Relaxed point defects in Ti4CN3 (Pm-3m)

Each is one defect in a periodic cell, named by the atoms that it adds and removes. Nearby atoms may have rearranged, and its site needn't be the most stable one. Unless it was free, the lattice is the bulk crystal's, which may come from another functional.

One Ti vacancy (C9N27Ti35), relaxed in r2SCAN:
71
Lattice="0 -4.254 -8.508 -8.508 0 4.254 -4.254 8.508 0" pbc="T T T"
Ti -4.252 -2.16 -6.375
C -2.122 -2.132 -6.386
N -4.253 -0.007 -6.378
Ti -2.133 -0.002 -6.414
C -6.376 2.133 -6.391
Ti -4.249 2.167 -6.439
Ti -6.316 4.255 -6.435
N -4.252 4.253 -6.294
Ti -6.421 -2.185 -4.259
N -4.247 -2.124 -4.255
Ti -2.094 -2.121 -4.256
N 0 -2.127 -4.254
N -8.507 -2.04 -4.256
N -6.38 -0.003 -4.267
N -2.13 -0.001 -4.261
N -8.512 2.148 -4.268
Ti -6.353 2.15 -4.263
N -4.241 2.126 -4.257
Ti -2.127 2.127 -4.254
Ti -10.689 2.192 -4.255
N -10.548 4.256 -4.253
N -6.36 4.268 -4.258
Ti -4.284 0.03 -4.224
Ti -8.472 0.067 -4.228
Ti -8.44 4.228 -4.218
Ti -4.28 4.218 -4.186
Ti -8.509 -2.181 -2.192
Ti -6.404 -0.009 -2.155
Ti -10.693 4.259 -2.167
C -6.387 -2.137 -2.132
Ti -4.254 -2.127 -2.127
N -8.522 -0.004 -2.148
N -4.251 -0.013 -2.128
Ti -2.069 -0.005 -2.087
C -10.645 2.132 -2.133
C -6.381 2.127 -2.127
Ti -4.245 2.099 -2.104
C -2.117 2.122 -2.121
Ti -8.517 2.155 -2.15
N -8.511 4.267 -2.126
Ti -6.358 4.263 -2.099
N -4.24 4.258 -2.106
C -6.375 6.391 -2.122
Ti -4.253 6.435 -2.062
Ti -8.482 0.036 -0.067
N -6.402 -0.014 0.004
Ti -4.321 0.026 -0.036
N -2.214 -0.002 -0.001
N -8.521 2.128 0.003
Ti -6.409 2.104 0.009
N -4.25 2.106 0.014
Ti -2.073 2.062 0.001
Ti -8.478 4.224 -0.03
Ti -4.29 4.186 -0.026
N -10.632 4.255 0.007
N -6.382 4.257 0.013
N -2.127 4.254 0
N -4.255 6.294 0.002
Ti -10.668 6.375 0.002
N -8.515 6.378 0.001
Ti -6.341 6.439 0.005
N -8.51 0.001 2.04
N -4.254 0 2.127
C -6.386 2.121 2.137
N -8.509 4.261 2.124
Ti -6.381 4.254 2.127
C -10.64 6.386 2.132
Ti -8.51 6.414 2.121
Ti -6.446 -0.001 2.181
Ti -8.513 2.087 2.185
Ti -10.629 4.256 2.16

One N vacancy (C9N26Ti36), relaxed in r2SCAN:
71
Lattice="0 -4.254 -8.508 -8.508 0 4.254 -4.254 8.508 0" pbc="T T T"
Ti -4.272 -2.151 -6.366
C -2.128 -2.126 -6.383
N -4.254 0 -6.381
Ti -2.122 0.004 -6.363
C -6.38 2.126 -6.379
Ti -4.236 2.151 -6.396
N -8.512 4.253 -6.376
Ti -6.381 4.254 -6.381
N -4.25 4.255 -6.386
N -8.504 -2.129 -4.254
N -4.259 -2.129 -4.255
Ti -2.125 -2.113 -4.258
N 0 -2.126 -4.255
Ti -6.383 -2.022 -4.256
Ti -8.508 0 -4.254
Ti -4.243 -0.012 -4.269
N -2.129 0.003 -4.252
Ti -10.633 2.022 -4.252
N -8.512 2.129 -4.254
Ti -6.382 2.102 -4.254
N -4.252 2.124 -4.251
N -6.383 4.249 -4.251
Ti -8.414 4.263 -4.258
Ti -4.28 4.264 -4.264
N -6.38 -0.001 -4.247
Ti -8.491 -2.151 -2.152
Ti -8.524 2.148 -2.153
C -6.38 -2.138 -2.138
Ti -4.27 -2.14 -2.149
N -8.507 0 -2.124
Ti -6.388 -0.001 -2.095
N -4.253 0.003 -2.127
Ti -2.122 0 -2.136
C -10.635 2.14 -2.139
C -6.379 2.125 -2.126
Ti -4.254 2.127 -2.127
C -2.129 2.129 -2.128
N -8.509 4.255 -2.13
Ti -6.386 4.254 -2.118
N -4.255 4.251 -2.127
C -6.381 6.381 -2.127
Ti -4.238 6.394 -2.105
Ti -10.627 4.254 -2.021
Ti -8.523 -0.009 0.004
N -6.375 0.001 -0.001
Ti -4.228 -0.01 0.01
N -2.125 0.005 -0.003
Ti -0.094 -0.009 0.004
Ti -10.624 2.112 -0.004
N -8.508 2.127 0
Ti -6.392 2.142 0.004
N -4.256 2.13 -0.003
Ti -2.126 2.152 0
N -10.641 4.253 0.001
Ti -8.493 4.263 -0.004
N -6.379 4.251 -0.002
Ti -4.265 4.266 0.015
N -2.128 4.255 -0.007
Ti -10.635 6.381 0
N -8.508 6.38 0.001
Ti -6.383 6.367 0.004
N -4.249 6.383 0.001
Ti -6.389 0 2.021
N -8.507 -0.001 2.13
C -6.381 2.114 2.139
Ti -10.628 4.255 2.095
N -8.509 4.254 2.124
Ti -6.386 4.25 2.109
C -10.636 6.392 2.138
Ti -8.492 2.106 2.153
Ti -8.525 6.405 2.152
